Relaxed structures from a DFT study of these cases:
- MoF6 adsorbed on a full inhibitor layer of acetylacetone (enol) (bound by Hacac → C5H7O2* + ½ H2; 3.4 per nm²) on bare TiN(100)
- the reaction MoF6 → MoF5* + F* at a full inhibitor layer of acetylacetone (enol) (bound by Hacac → C5H7O2* + ½ H2; 3.4 per nm²) on bare TiN(100)
- the reaction [C5H7O2]* + MoF6 → F* + [C5H7O2]MoF5* at a full inhibitor layer of acetylacetone (enol) (bound by Hacac → C5H7O2* + ½ H2; 3.4 per nm²) on bare TiN(100)
- MoF6 adsorbed on a full inhibitor layer of acetylacetone (enol) (bound by Hacac → C5H7O2* + ½ H2; 3.4 per nm²), less one molecule per cell, on bare TiN(100)
- the reaction MoF6 → MoF5* + F* at a full inhibitor layer of acetylacetone (enol) (bound by Hacac → C5H7O2* + ½ H2; 3.4 per nm²), less one molecule per cell, on bare TiN(100)

They can include metastable forms and reference structures, such as a clean host or a free molecule. Learned potentials proposed many of the starting structures, and made any amorphous part.

A slab (C25F6H35MoN80O10Ti80, net moment 2 μB), relaxed in r2SCAN+rVV10 with the first 80 atoms held:
237
Lattice="13.3585 0 0 0 13.3585 0 0 0 27.5" pbc="T T F"
N 0 0 6
N 6.679 0 6
Ti 4.676 0.668 6
Ti 11.355 0.668 6
N 2.672 1.336 6
N 9.351 1.336 6
Ti 0.668 2.004 6
Ti 7.347 2.004 6
N 5.343 2.672 6
N 12.023 2.672 6
Ti 3.34 3.34 6
Ti 10.019 3.34 6
N 1.336 4.008 6
N 8.015 4.008 6
Ti 6.011 4.676 6
Ti 12.691 4.676 6
N 4.008 5.343 6
N 10.687 5.343 6
Ti 2.004 6.011 6
Ti 8.683 6.011 6
N 0 6.679 6
N 6.679 6.679 6
Ti 4.676 7.347 6
Ti 11.355 7.347 6
N 2.672 8.015 6
N 9.351 8.015 6
Ti 0.668 8.683 6
Ti 7.347 8.683 6
N 5.343 9.351 6
N 12.023 9.351 6
Ti 3.34 10.019 6
Ti 10.019 10.019 6
N 1.336 10.687 6
N 8.015 10.687 6
Ti 6.011 11.355 6
Ti 12.691 11.355 6
N 4.008 12.023 6
N 10.687 12.023 6
Ti 2.004 12.691 6
Ti 8.683 12.691 6
Ti 0 0 8.112
Ti 6.679 0 8.112
N 4.676 0.668 8.112
N 11.355 0.668 8.112
Ti 2.672 1.336 8.112
Ti 9.351 1.336 8.112
N 0.668 2.004 8.112
N 7.347 2.004 8.112
Ti 5.343 2.672 8.112
Ti 12.023 2.672 8.112
N 3.34 3.34 8.112
N 10.019 3.34 8.112
Ti 1.336 4.008 8.112
Ti 8.015 4.008 8.112
N 6.011 4.676 8.112
N 12.691 4.676 8.112
Ti 4.008 5.343 8.112
Ti 10.687 5.343 8.112
N 2.004 6.011 8.112
N 8.683 6.011 8.112
Ti 0 6.679 8.112
Ti 6.679 6.679 8.112
N 4.676 7.347 8.112
N 11.355 7.347 8.112
Ti 2.672 8.015 8.112
Ti 9.351 8.015 8.112
N 0.668 8.683 8.112
N 7.347 8.683 8.112
Ti 5.343 9.351 8.112
Ti 12.023 9.351 8.112
N 3.34 10.019 8.112
N 10.019 10.019 8.112
Ti 1.336 10.687 8.112
Ti 8.015 10.687 8.112
N 6.011 11.355 8.112
N 12.691 11.355 8.112
Ti 4.008 12.023 8.112
Ti 10.687 12.023 8.112
N 2.004 12.691 8.112
N 8.683 12.691 8.112
N -0.001 0.002 10.235
Ti 4.642 0.659 10.227
Ti 11.32 0.654 10.217
Ti 0.7 2.008 10.222
Ti 7.38 2.009 10.224
N 5.342 2.672 10.236
N 12.023 2.67 10.23
Ti 3.309 3.336 10.234
Ti 9.993 3.327 10.221
Ti 6.035 4.687 10.221
Ti 12.721 4.688 10.21
N 4.007 5.347 10.249
N 10.688 5.339 10.235
Ti 1.985 6.024 10.233
Ti 8.665 6.012 10.213
Ti 11.36 7.351 10.219
N 9.353 8.013 10.25
Ti 0.703 8.673 10.229
Ti 7.345 8.668 10.222
N 12.027 9.351 10.235
Ti 10 10.035 10.21
Ti 6.003 11.329 10.229
Ti 12.696 11.348 10.223
Ti 2.028 12.684 10.219
Ti 8.704 12.686 10.222
N 6.677 13.357 10.242
N 2.673 1.336 10.268
N 9.351 1.33 10.268
N 1.335 4.014 10.263
N 8.015 4.009 10.252
N 6.668 6.683 10.256
N 13.354 6.688 10.258
Ti 4.664 7.374 10.251
N 2.678 8.018 10.281
N 5.342 9.348 10.276
Ti 3.339 10.029 10.252
N 1.339 10.687 10.263
N 8.008 10.686 10.256
N 4.015 12.018 10.271
N 10.693 12.017 10.256
Ti 6.686 0.001 12.212
Ti 5.338 2.679 12.213
Ti 12.014 2.671 12.201
Ti 3.998 5.348 12.233
Ti 10.682 5.348 12.214
Ti 12.023 9.352 12.215
Ti 13.352 13.352 12.207
N 4.698 0.687 12.331
N 11.382 0.671 12.316
N 0.649 1.998 12.321
N 7.338 1.995 12.332
N 10.038 3.348 12.343
N 5.996 4.672 12.314
N 12.658 4.674 12.284
N 2.008 6.01 12.321
N 8.697 6.008 12.296
N 11.334 7.349 12.323
Ti 9.359 8.006 12.349
N 0.648 8.692 12.299
N 7.356 8.665 12.254
N 3.359 10.017 12.334
N 10.031 10.006 12.29
N 6.021 11.366 12.31
N 12.693 11.355 12.315
N 1.993 12.702 12.287
N 8.666 12.681 12.317
Ti 2.66 1.34 12.427
Ti 9.367 1.322 12.438
N 3.349 3.355 12.368
Ti 1.327 4.007 12.393
Ti 8.039 3.994 12.369
Ti 6.686 6.649 12.356
Ti 13.356 6.676 12.396
N 4.668 7.33 12.358
Ti 5.355 9.338 12.406
Ti 1.338 10.702 12.423
Ti 8.027 10.685 12.363
Ti 4.017 12.034 12.429
Ti 10.688 12.014 12.414
Ti 2.657 8.024 12.477
F 9.142 8.064 14.307
F 7.933 10.454 14.303
O 1.361 10.765 14.339
O 10.692 11.99 14.341
O 9.512 1.236 14.418
O 2.615 1.332 14.425
O 7.896 4.11 14.362
O 0.958 4.162 14.378
O 13.173 6.752 14.379
O 2.447 8.063 14.433
F 5.746 9.24 14.363
O 4.063 12.213 14.384
O 6.657 6.797 14.524
H 12.052 2.164 14.73
H 5.682 2.013 14.861
H 7.423 1.729 15.042
H 0.408 1.816 15.041
C 6.854 3.802 15.019
C 13.278 3.907 15.07
H 6.572 12.011 15.138
C 12.935 2.46 15.317
C 5.917 6.114 15.346
C 12.465 6.255 15.314
C 6.598 2.36 15.353
C 4.597 12.721 15.421
C 5.913 4.726 15.472
H 10.863 7.645 15.464
Mo 7.507 8.716 15.466
C 9.902 1.153 15.63
C 3.156 1.404 15.577
C 12.432 4.884 15.609
C 1.988 8.181 15.614
C 1.407 10.62 15.601
C 10.836 12.185 15.587
H 2.786 3.493 15.807
H 4.554 7.702 15.775
H 12.195 10.568 15.811
H 9.688 3.269 15.881
H 2.088 6.054 15.895
C 5.837 12.099 15.945
H 0.396 12.464 15.982
C 4.073 0.485 16.082
H 5.145 4.324 16.12
C 11.638 7.216 16.105
C 10.496 0.031 16.216
C 1.614 9.391 16.22
H 11.697 4.556 16.333
C 5.01 6.844 16.264
H 5.648 11.069 16.261
H 6.399 2.243 16.42
H 12.641 2.292 16.355
C 2.805 2.595 16.426
H 12.273 8.047 16.426
C 11.391 11.045 16.374
C 1.196 11.859 16.415
H 2.111 12.455 16.375
C 9.685 2.369 16.494
C 1.881 6.951 16.475
F 8.77 9.682 16.484
H 10.591 10.311 16.496
H 4.262 6.16 16.645
F 7.971 7.294 16.627
H 1.798 2.475 16.835
F 6.249 9.287 16.813
H 6.269 12.655 16.774
H 0.88 6.88 16.899
H 4.525 0.729 17.034
H 8.709 2.309 16.981
H 11.154 6.759 16.966
H 5.585 7.23 17.109
H 10.713 0.102 17.274
H 10.432 2.435 17.285
H 3.494 2.713 17.261
H 2.566 7.029 17.32
H 1.452 9.353 17.29
H 11.747 11.35 17.356
H 0.972 11.636 17.456

A slab (C25F6H35MoN80O10Ti80), relaxed in r2SCAN+rVV10 with the first 80 atoms held:
237
Lattice="13.3585 0 0 0 13.3585 0 0 0 27.5" pbc="T T F"
N 0 0 6
N 6.679 0 6
Ti 4.676 0.668 6
Ti 11.355 0.668 6
N 2.672 1.336 6
N 9.351 1.336 6
Ti 0.668 2.004 6
Ti 7.347 2.004 6
N 5.343 2.672 6
N 12.023 2.672 6
Ti 3.34 3.34 6
Ti 10.019 3.34 6
N 1.336 4.008 6
N 8.015 4.008 6
Ti 6.011 4.676 6
Ti 12.691 4.676 6
N 4.008 5.343 6
N 10.687 5.343 6
Ti 2.004 6.011 6
Ti 8.683 6.011 6
N 0 6.679 6
N 6.679 6.679 6
Ti 4.676 7.347 6
Ti 11.355 7.347 6
N 2.672 8.015 6
N 9.351 8.015 6
Ti 0.668 8.683 6
Ti 7.347 8.683 6
N 5.343 9.351 6
N 12.023 9.351 6
Ti 3.34 10.019 6
Ti 10.019 10.019 6
N 1.336 10.687 6
N 8.015 10.687 6
Ti 6.011 11.355 6
Ti 12.691 11.355 6
N 4.008 12.023 6
N 10.687 12.023 6
Ti 2.004 12.691 6
Ti 8.683 12.691 6
Ti 0 0 8.112
Ti 6.679 0 8.112
N 4.676 0.668 8.112
N 11.355 0.668 8.112
Ti 2.672 1.336 8.112
Ti 9.351 1.336 8.112
N 0.668 2.004 8.112
N 7.347 2.004 8.112
Ti 5.343 2.672 8.112
Ti 12.023 2.672 8.112
N 3.34 3.34 8.112
N 10.019 3.34 8.112
Ti 1.336 4.008 8.112
Ti 8.015 4.008 8.112
N 6.011 4.676 8.112
N 12.691 4.676 8.112
Ti 4.008 5.343 8.112
Ti 10.687 5.343 8.112
N 2.004 6.011 8.112
N 8.683 6.011 8.112
Ti 0 6.679 8.112
Ti 6.679 6.679 8.112
N 4.676 7.347 8.112
N 11.355 7.347 8.112
Ti 2.672 8.015 8.112
Ti 9.351 8.015 8.112
N 0.668 8.683 8.112
N 7.347 8.683 8.112
Ti 5.343 9.351 8.112
Ti 12.023 9.351 8.112
N 3.34 10.019 8.112
N 10.019 10.019 8.112
Ti 1.336 10.687 8.112
Ti 8.015 10.687 8.112
N 6.011 11.355 8.112
N 12.691 11.355 8.112
Ti 4.008 12.023 8.112
Ti 10.687 12.023 8.112
N 2.004 12.691 8.112
N 8.683 12.691 8.112
N 0.002 0.003 10.235
N 6.678 -0.001 10.247
Ti 4.642 0.657 10.224
Ti 11.32 0.661 10.211
Ti 0.707 2.006 10.225
Ti 7.388 2.013 10.221
N 5.343 2.669 10.239
N 12.025 2.673 10.233
Ti 3.31 3.341 10.231
Ti 9.987 3.335 10.211
Ti 6.039 4.677 10.213
Ti 12.723 4.689 10.213
N 4.007 5.347 10.248
N 10.689 5.342 10.235
Ti 1.986 6.024 10.237
Ti 8.667 6.008 10.213
N 6.668 6.683 10.231
Ti 11.351 7.355 10.229
Ti 0.698 8.67 10.229
Ti 7.354 8.684 10.217
N 12.021 9.351 10.239
Ti 9.988 10.032 10.211
Ti 6.009 11.324 10.234
Ti 12.692 11.348 10.22
Ti 2.033 12.681 10.218
Ti 8.705 12.68 10.218
N 2.676 1.335 10.266
N 9.353 1.33 10.267
N 1.336 4.014 10.264
N 8.014 4.007 10.263
N 13.351 6.687 10.263
Ti 4.661 7.374 10.252
N 2.675 8.019 10.282
N 9.35 8.013 10.268
N 5.344 9.346 10.285
Ti 3.339 10.025 10.251
N 1.337 10.686 10.26
N 8.01 10.691 10.258
N 4.02 12.014 10.272
N 10.693 12.017 10.254
Ti 6.681 0.001 12.214
Ti 13.357 0.001 12.207
Ti 5.344 2.683 12.212
Ti 12.025 2.674 12.198
Ti 3.991 5.365 12.238
Ti 10.677 5.355 12.212
N 7.356 8.683 12.239
Ti 12.02 9.344 12.219
N 4.706 0.678 12.324
N 11.39 0.676 12.305
N 0.654 1.996 12.339
N 7.337 1.985 12.326
N 10.04 3.348 12.325
N 5.992 4.66 12.313
N 12.662 4.67 12.295
N 2.007 6.015 12.327
N 8.703 6 12.284
Ti 6.685 6.625 12.302
N 4.665 7.334 12.349
N 11.322 7.354 12.343
N 0.636 8.694 12.302
N 3.356 10.011 12.323
N 10.02 10.004 12.298
N 6.025 11.359 12.317
N 12.688 11.357 12.308
N 1.998 12.702 12.28
N 8.676 12.699 12.285
Ti 2.677 1.331 12.428
Ti 9.382 1.326 12.441
N 3.353 3.352 12.358
Ti 1.337 3.997 12.396
Ti 0 6.667 12.403
Ti 9.326 8.029 12.398
Ti 5.382 9.313 12.42
Ti 1.325 10.712 12.409
Ti 4.012 12.015 12.438
Ti 10.703 12.019 12.406
Ti 8.036 3.984 12.49
Ti 2.642 8.043 12.478
Ti 8.023 10.714 12.502
O 7.901 3.973 14.342
O 6.81 6.562 14.327
O 1.302 10.825 14.318
F 8.013 10.82 14.295
O 10.688 12.002 14.324
O 2.787 1.252 14.403
O 9.599 1.268 14.4
O 1.048 4.105 14.391
O 13.185 6.668 14.383
F 8.91 8.113 14.36
O 2.363 8.167 14.44
F 5.875 9.042 14.418
O 4.035 12.05 14.37
H 4.108 5.618 14.713
H 5.907 2.001 15.02
H 12.26 2.018 14.986
C 0.054 3.832 15.138
H 4.357 7.35 15.061
H 0.651 1.771 15.153
C 7.053 3.777 15.337
C 12.489 6.151 15.316
C 6.094 6.105 15.404
C 4.622 6.349 15.372
H 10.818 7.468 15.384
C 3.358 1.302 15.543
H 7.559 1.672 15.473
C 13.171 2.382 15.481
C 9.898 1.13 15.633
H 3.574 3.417 15.609
C 1.867 8.257 15.607
C 1.161 10.659 15.57
C 10.536 12.073 15.584
C 4.357 12.357 15.562
C 6.729 2.345 15.663
C 12.53 4.79 15.654
Mo 7.2 7.955 15.673
H 9.795 3.256 15.875
C 6.379 4.78 15.94
H 1.974 6.13 15.907
H 6.11 11.199 15.861
H 13.212 12.315 15.876
H 11.607 10.277 15.963
C 4.043 0.24 16.138
C 11.583 7.076 16.061
C 1.368 9.435 16.193
H 9.851 10.172 16.162
C 10.242 13.275 16.238
C 3.266 2.609 16.278
H 4.637 10.375 16.284
C 10.728 10.804 16.342
C 5.132 11.347 16.334
C 0.738 11.87 16.343
H 1.539 12.613 16.292
H 11.819 4.453 16.396
H 4.231 6.165 16.368
H 12.166 7.936 16.403
C 9.84 2.363 16.497
C 1.852 7.039 16.491
H 12.995 2.25 16.55
H 2.229 2.817 16.551
F 8.4 6.88 16.606
F 7.887 9.472 16.574
H 6.382 2.236 16.69
H 5.735 4.496 16.764
H 11.081 6.603 16.902
F 5.811 8.267 16.938
H 4.417 0.408 17.139
H 8.946 2.348 17.124
H 0.918 6.992 17.051
H 10.697 2.403 17.17
H 3.879 2.619 17.176
H 2.657 7.122 17.226
H 1.121 9.372 17.246
H 10.299 13.27 17.319
H 10.819 10.967 17.415
H 0.524 11.646 17.387
H 5.278 11.635 17.373

A slab (C25F6H35MoN80O10Ti80), relaxed in r2SCAN+rVV10 with the first 80 atoms held:
237
Lattice="13.3585 0 0 0 13.3585 0 0 0 27.5" pbc="T T F"
N 0 0 6
N 6.679 0 6
Ti 4.676 0.668 6
Ti 11.355 0.668 6
N 2.672 1.336 6
N 9.351 1.336 6
Ti 0.668 2.004 6
Ti 7.347 2.004 6
N 5.343 2.672 6
N 12.023 2.672 6
Ti 3.34 3.34 6
Ti 10.019 3.34 6
N 1.336 4.008 6
N 8.015 4.008 6
Ti 6.011 4.676 6
Ti 12.691 4.676 6
N 4.008 5.343 6
N 10.687 5.343 6
Ti 2.004 6.011 6
Ti 8.683 6.011 6
N 0 6.679 6
N 6.679 6.679 6
Ti 4.676 7.347 6
Ti 11.355 7.347 6
N 2.672 8.015 6
N 9.351 8.015 6
Ti 0.668 8.683 6
Ti 7.347 8.683 6
N 5.343 9.351 6
N 12.023 9.351 6
Ti 3.34 10.019 6
Ti 10.019 10.019 6
N 1.336 10.687 6
N 8.015 10.687 6
Ti 6.011 11.355 6
Ti 12.691 11.355 6
N 4.008 12.023 6
N 10.687 12.023 6
Ti 2.004 12.691 6
Ti 8.683 12.691 6
Ti 0 0 8.112
Ti 6.679 0 8.112
N 4.676 0.668 8.112
N 11.355 0.668 8.112
Ti 2.672 1.336 8.112
Ti 9.351 1.336 8.112
N 0.668 2.004 8.112
N 7.347 2.004 8.112
Ti 5.343 2.672 8.112
Ti 12.023 2.672 8.112
N 3.34 3.34 8.112
N 10.019 3.34 8.112
Ti 1.336 4.008 8.112
Ti 8.015 4.008 8.112
N 6.011 4.676 8.112
N 12.691 4.676 8.112
Ti 4.008 5.343 8.112
Ti 10.687 5.343 8.112
N 2.004 6.011 8.112
N 8.683 6.011 8.112
Ti 0 6.679 8.112
Ti 6.679 6.679 8.112
N 4.676 7.347 8.112
N 11.355 7.347 8.112
Ti 2.672 8.015 8.112
Ti 9.351 8.015 8.112
N 0.668 8.683 8.112
N 7.347 8.683 8.112
Ti 5.343 9.351 8.112
Ti 12.023 9.351 8.112
N 3.34 10.019 8.112
N 10.019 10.019 8.112
Ti 1.336 10.687 8.112
Ti 8.015 10.687 8.112
N 6.011 11.355 8.112
N 12.691 11.355 8.112
Ti 4.008 12.023 8.112
Ti 10.687 12.023 8.112
N 2.004 12.691 8.112
N 8.683 12.691 8.112
N 0 0.005 10.236
N 6.675 -0.001 10.244
Ti 4.64 0.656 10.221
Ti 11.32 0.659 10.211
Ti 0.706 2.012 10.233
Ti 7.385 2.018 10.219
N 5.343 2.669 10.237
N 12.026 2.673 10.239
Ti 3.308 3.345 10.231
Ti 9.986 3.339 10.212
Ti 6.043 4.678 10.22
Ti 12.728 4.689 10.222
N 4.01 5.348 10.249
N 10.692 5.342 10.236
Ti 1.987 6.022 10.24
Ti 8.668 6.003 10.216
N 6.67 6.683 10.231
Ti 11.352 7.354 10.228
Ti 0.699 8.666 10.23
Ti 7.354 8.682 10.216
N 12.021 9.351 10.237
Ti 3.337 10.024 10.247
Ti 9.989 10.031 10.206
Ti 6.003 11.323 10.231
Ti 12.687 11.35 10.219
Ti 2.031 12.679 10.217
Ti 8.703 12.674 10.21
N 2.674 1.335 10.26
N 9.352 1.33 10.252
N 1.336 4.015 10.273
N 8.015 4.007 10.271
N 13.353 6.687 10.264
Ti 4.662 7.374 10.255
N 2.676 8.018 10.282
N 9.351 8.012 10.266
N 5.343 9.345 10.283
N 1.334 10.686 10.257
N 8.007 10.689 10.253
N 4.018 12.013 10.271
N 10.693 12.018 10.253
Ti 13.355 0 12.212
Ti 5.353 2.682 12.209
Ti 12.032 2.673 12.206
Ti 3.997 5.364 12.239
Ti 10.68 5.356 12.211
N 7.358 8.683 12.238
Ti 12.019 9.347 12.217
Ti 6.676 13.353 12.211
N 4.705 0.673 12.314
N 11.385 0.673 12.304
N 7.332 1.987 12.336
N 3.356 3.349 12.347
N 10.037 3.345 12.32
N 6.002 4.66 12.333
N 12.664 4.668 12.323
N 2.013 6.019 12.327
N 8.709 5.997 12.286
Ti 6.694 6.628 12.303
N 11.326 7.357 12.344
N 0.639 8.697 12.303
N 3.354 10.015 12.316
N 10.018 10.007 12.287
N 6.019 11.362 12.316
N 12.681 11.36 12.308
N 1.995 12.702 12.278
N 8.667 12.693 12.266
Ti 2.67 1.339 12.4
Ti 9.357 1.329 12.389
N 0.652 1.995 12.366
Ti 1.332 4.011 12.43
Ti 0.002 6.677 12.407
N 4.671 7.333 12.352
Ti 9.335 8.035 12.394
Ti 5.382 9.317 12.419
Ti 1.314 10.707 12.403
Ti 4.002 12.013 12.434
Ti 10.69 12.018 12.406
Ti 8.034 3.987 12.549
Ti 2.648 8.044 12.479
Ti 8.019 10.711 12.488
O 9.555 1.154 14.321
O 6.892 6.59 14.33
O 1.287 10.825 14.305
F 7.999 10.82 14.28
O 10.652 11.929 14.342
O 2.874 1.197 14.374
O 7.994 3.961 14.401
O 1.196 4.1 14.434
O 13.256 6.656 14.37
O 2.428 8.192 14.448
F 8.962 8.156 14.351
F 5.874 9.054 14.412
O 4.045 11.988 14.392
H 4.292 5.509 14.691
H 11.677 2.827 15.14
H 4.394 7.246 15.08
H 4.975 3.158 15.167
C 10.304 1.25 15.345
C 3.763 1.404 15.266
H 3.241 3.477 15.307
H 10.035 3.38 15.418
C 6.211 6.13 15.423
C 12.706 6.225 15.431
C 4.727 6.26 15.379
H 10.944 7.43 15.434
C 0.515 4.004 15.507
C 4.572 12.409 15.475
C 4.043 2.826 15.644
C 7.402 3.91 15.591
C 1.409 10.777 15.569
C 10.748 12.186 15.581
H 7.354 1.773 15.664
H 0.729 1.884 15.657
C 10.761 2.624 15.709
Mo 7.249 8.022 15.654
C 2.082 8.373 15.657
H 6.283 11.202 15.768
C 4.491 0.389 15.889
H 1.793 12.829 15.893
C 12.979 4.969 15.986
H 2.149 6.264 16.046
C 10.721 0.138 16.083
C 6.659 4.919 16.088
C 11.757 7.159 16.115
H 11.773 10.395 16.096
H 0.107 12.376 16.103
C 1.724 9.603 16.238
C 7.529 2.614 16.339
C 0.719 2.752 16.318
H 4.806 10.482 16.343
C 5.343 11.428 16.283
C 1.136 12.055 16.298
H 4.331 6.018 16.36
H 12.29 8.084 16.354
H 10.041 10.401 16.441
F 7.944 9.537 16.549
C 10.952 11.01 16.477
F 8.476 6.988 16.606
C 2.088 7.199 16.596
H 5.087 0.667 16.748
H 4.219 2.935 16.715
H 8.521 2.476 16.77
H 11.022 2.714 16.763
H 1.698 2.788 16.801
H 12.471 4.737 16.912
F 5.849 8.311 16.915
H 11.322 6.741 17.02
H 11.09 0.302 17.088
H 13.323 2.634 17.091
H 6.204 4.754 17.058
H 6.807 2.577 17.154
H 1.186 7.204 17.209
H 2.94 7.288 17.275
H 1.653 9.615 17.318
H 5.572 11.799 17.28
H 1.289 11.966 17.372
H 11.15 11.299 17.508

A slab (C25F6H35MoN80O10Ti80, net moment 1.1 μB), relaxed in r2SCAN+rVV10 with the first 80 atoms held:
237
Lattice="13.3585 0 0 0 13.3585 0 0 0 27.5" pbc="T T F"
N 0 0 6
N 6.679 0 6
Ti 4.676 0.668 6
Ti 11.355 0.668 6
N 2.672 1.336 6
N 9.351 1.336 6
Ti 0.668 2.004 6
Ti 7.347 2.004 6
N 5.343 2.672 6
N 12.023 2.672 6
Ti 3.34 3.34 6
Ti 10.019 3.34 6
N 1.336 4.008 6
N 8.015 4.008 6
Ti 6.011 4.676 6
Ti 12.691 4.676 6
N 4.008 5.343 6
N 10.687 5.343 6
Ti 2.004 6.011 6
Ti 8.683 6.011 6
N 0 6.679 6
N 6.679 6.679 6
Ti 4.676 7.347 6
Ti 11.355 7.347 6
N 2.672 8.015 6
N 9.351 8.015 6
Ti 0.668 8.683 6
Ti 7.347 8.683 6
N 5.343 9.351 6
N 12.023 9.351 6
Ti 3.34 10.019 6
Ti 10.019 10.019 6
N 1.336 10.687 6
N 8.015 10.687 6
Ti 6.011 11.355 6
Ti 12.691 11.355 6
N 4.008 12.023 6
N 10.687 12.023 6
Ti 2.004 12.691 6
Ti 8.683 12.691 6
Ti 0 0 8.112
Ti 6.679 0 8.112
N 4.676 0.668 8.112
N 11.355 0.668 8.112
Ti 2.672 1.336 8.112
Ti 9.351 1.336 8.112
N 0.668 2.004 8.112
N 7.347 2.004 8.112
Ti 5.343 2.672 8.112
Ti 12.023 2.672 8.112
N 3.34 3.34 8.112
N 10.019 3.34 8.112
Ti 1.336 4.008 8.112
Ti 8.015 4.008 8.112
N 6.011 4.676 8.112
N 12.691 4.676 8.112
Ti 4.008 5.343 8.112
Ti 10.687 5.343 8.112
N 2.004 6.011 8.112
N 8.683 6.011 8.112
Ti 0 6.679 8.112
Ti 6.679 6.679 8.112
N 4.676 7.347 8.112
N 11.355 7.347 8.112
Ti 2.672 8.015 8.112
Ti 9.351 8.015 8.112
N 0.668 8.683 8.112
N 7.347 8.683 8.112
Ti 5.343 9.351 8.112
Ti 12.023 9.351 8.112
N 3.34 10.019 8.112
N 10.019 10.019 8.112
Ti 1.336 10.687 8.112
Ti 8.015 10.687 8.112
N 6.011 11.355 8.112
N 12.691 11.355 8.112
Ti 4.008 12.023 8.112
Ti 10.687 12.023 8.112
N 2.004 12.691 8.112
N 8.683 12.691 8.112
N 0.002 0.003 10.234
N 6.678 -0.001 10.247
Ti 4.641 0.657 10.224
Ti 11.32 0.66 10.212
Ti 0.708 2.007 10.225
Ti 7.389 2.013 10.221
N 5.343 2.669 10.239
N 12.025 2.673 10.233
Ti 3.31 3.342 10.232
Ti 9.986 3.335 10.21
Ti 6.04 4.678 10.213
Ti 12.725 4.69 10.213
N 4.008 5.348 10.248
N 10.69 5.342 10.235
Ti 1.986 6.025 10.238
Ti 8.667 6.009 10.211
N 6.668 6.684 10.232
Ti 4.662 7.376 10.248
Ti 11.35 7.355 10.229
Ti 0.698 8.669 10.23
Ti 7.353 8.684 10.219
N 12.021 9.351 10.238
Ti 3.34 10.024 10.25
Ti 9.988 10.031 10.211
Ti 6.008 11.322 10.232
Ti 12.692 11.348 10.22
Ti 2.034 12.681 10.218
Ti 8.705 12.679 10.219
N 2.677 1.335 10.265
N 9.353 1.329 10.266
N 1.336 4.015 10.264
N 8.014 4.007 10.262
N 13.35 6.688 10.263
N 2.674 8.019 10.282
N 9.349 8.013 10.268
N 5.344 9.346 10.284
N 1.337 10.686 10.26
N 8.009 10.69 10.258
N 4.02 12.014 10.271
N 10.693 12.017 10.255
Ti 6.681 0.003 12.213
Ti 13.357 0.002 12.206
Ti 5.343 2.685 12.212
Ti 12.025 2.674 12.198
Ti 3.99 5.364 12.241
Ti 10.678 5.354 12.211
N 7.357 8.684 12.246
Ti 12.02 9.343 12.218
N 4.707 0.678 12.324
N 11.39 0.676 12.305
N 0.655 1.996 12.338
N 7.337 1.984 12.324
N 10.041 3.349 12.324
N 5.992 4.661 12.312
N 12.661 4.67 12.295
N 2.008 6.016 12.329
N 8.703 5.998 12.282
Ti 6.684 6.625 12.307
N 4.666 7.335 12.341
N 11.321 7.354 12.341
N 0.636 8.694 12.301
N 3.357 10.011 12.322
N 10.02 10.004 12.298
N 6.024 11.358 12.314
N 12.688 11.357 12.307
N 1.999 12.702 12.28
N 8.675 12.698 12.286
Ti 2.678 1.331 12.43
Ti 9.383 1.325 12.439
N 3.354 3.352 12.359
Ti 1.337 3.997 12.398
Ti 0.001 6.666 12.405
Ti 9.328 8.029 12.417
Ti 5.38 9.313 12.444
Ti 1.325 10.713 12.409
Ti 4.012 12.014 12.439
Ti 10.704 12.019 12.407
Ti 8.037 3.984 12.497
Ti 2.639 8.044 12.478
Ti 8.022 10.712 12.503
O 7.893 3.964 14.337
O 6.809 6.565 14.322
O 1.3 10.829 14.316
F 8.009 10.818 14.294
O 10.683 12.004 14.324
O 2.785 1.25 14.402
O 9.599 1.271 14.398
O 1.045 4.109 14.389
O 13.183 6.671 14.383
F 8.959 8.093 14.356
O 2.362 8.172 14.438
F 5.805 9.061 14.392
O 4.036 12.049 14.368
H 4.11 5.608 14.686
H 5.911 1.981 15.015
H 12.254 2.022 14.973
H 4.354 7.342 15.044
H 0.644 1.774 15.145
C 0.049 3.835 15.134
C 7.042 3.767 15.335
C 12.491 6.156 15.32
C 6.089 6.102 15.401
C 4.617 6.339 15.353
H 10.812 7.463 15.409
C 3.351 1.296 15.546
H 7.56 1.666 15.487
C 13.164 2.384 15.471
C 9.9 1.135 15.63
H 3.572 3.41 15.617
C 1.869 8.263 15.607
C 1.156 10.663 15.568
C 10.529 12.077 15.584
C 4.351 12.351 15.564
C 6.724 2.335 15.663
C 12.529 4.794 15.654
Mo 7.195 7.947 15.686
H 9.789 3.262 15.872
C 6.367 4.772 15.928
H 1.978 6.138 15.911
H 6.103 11.192 15.867
H 13.197 12.311 15.866
H 11.592 10.278 15.973
C 4.032 0.232 16.142
C 11.595 7.084 16.074
H 9.833 10.176 16.149
C 1.368 9.441 16.192
C 10.243 13.281 16.236
C 3.257 2.601 16.282
H 4.216 6.151 16.344
H 4.633 10.365 16.281
C 10.709 10.806 16.342
C 5.123 11.339 16.336
C 0.723 11.873 16.338
H 1.521 12.62 16.29
H 11.818 4.458 16.397
H 12.18 7.95 16.395
H 12.983 2.25 16.54
C 9.841 2.37 16.493
H 2.22 2.811 16.549
C 1.861 7.047 16.494
F 8.413 6.866 16.611
F 7.852 9.492 16.564
H 6.368 2.229 16.688
H 5.724 4.491 16.754
H 11.111 6.616 16.928
F 5.777 8.279 16.934
H 4.4 0.397 17.145
H 8.949 2.35 17.125
H 0.931 7.003 17.061
H 10.7 2.413 17.163
H 3.865 2.608 17.185
H 2.673 7.132 17.22
H 1.123 9.379 17.245
H 10.304 13.28 17.318
H 10.787 10.966 17.416
H 0.506 11.649 17.381
H 5.264 11.625 17.376
